Relaxed structures from a DFT study of gaseous RhH(chd); name: (1,3-cyclohexadiene)hydridorhodium

They can include metastable forms and fragments. An ion may have rearranged or come apart. Learned potentials proposed many of the starting structures.

The cation of RhH(chd) (6 C, 9 H and 1 Rh atoms, charge +1, doublet), relaxed in ωB97X-D3(BJ):
16
pbc="F F F"
Rh -0.373 -1.553 -1.463
H 0.561 1.024 -1.716
C 1.142 -0.485 0.695
C 0.83 0.993 0.454
C -0.037 1.178 -0.792
C -1.228 0.236 -0.783
C -1.353 -0.765 0.219
C -0.11 -1.337 0.608
H 1.902 -0.852 -0.027
H 1.602 -0.641 1.684
H 0.284 1.386 1.327
H 1.759 1.574 0.366
H -0.409 2.212 -0.874
H -2.132 0.549 -1.321
H -2.312 -1.24 0.452
H -0.126 -2.279 1.17

The anion of RhH(chd) (6 C, 9 H and 1 Rh atoms, charge -1, doublet), relaxed in ωB97X-D3(BJ):
16
pbc="F F F"
Rh -1.339 -1.043 -0.581
H -2.887 -0.841 0.045
C -0.013 1.428 0.248
C 0.319 0.397 1.359
C 0.279 -1.037 0.842
C 0.795 -1.326 -0.462
C 0.499 -0.373 -1.487
C -0.285 0.759 -1.095
H 0.822 2.154 0.152
H -0.903 2.015 0.532
H 1.32 0.621 1.786
H -0.401 0.491 2.189
H 0.413 -1.809 1.613
H 1.257 -2.288 -0.71
H 0.731 -0.591 -2.537
H -0.608 1.442 -1.893
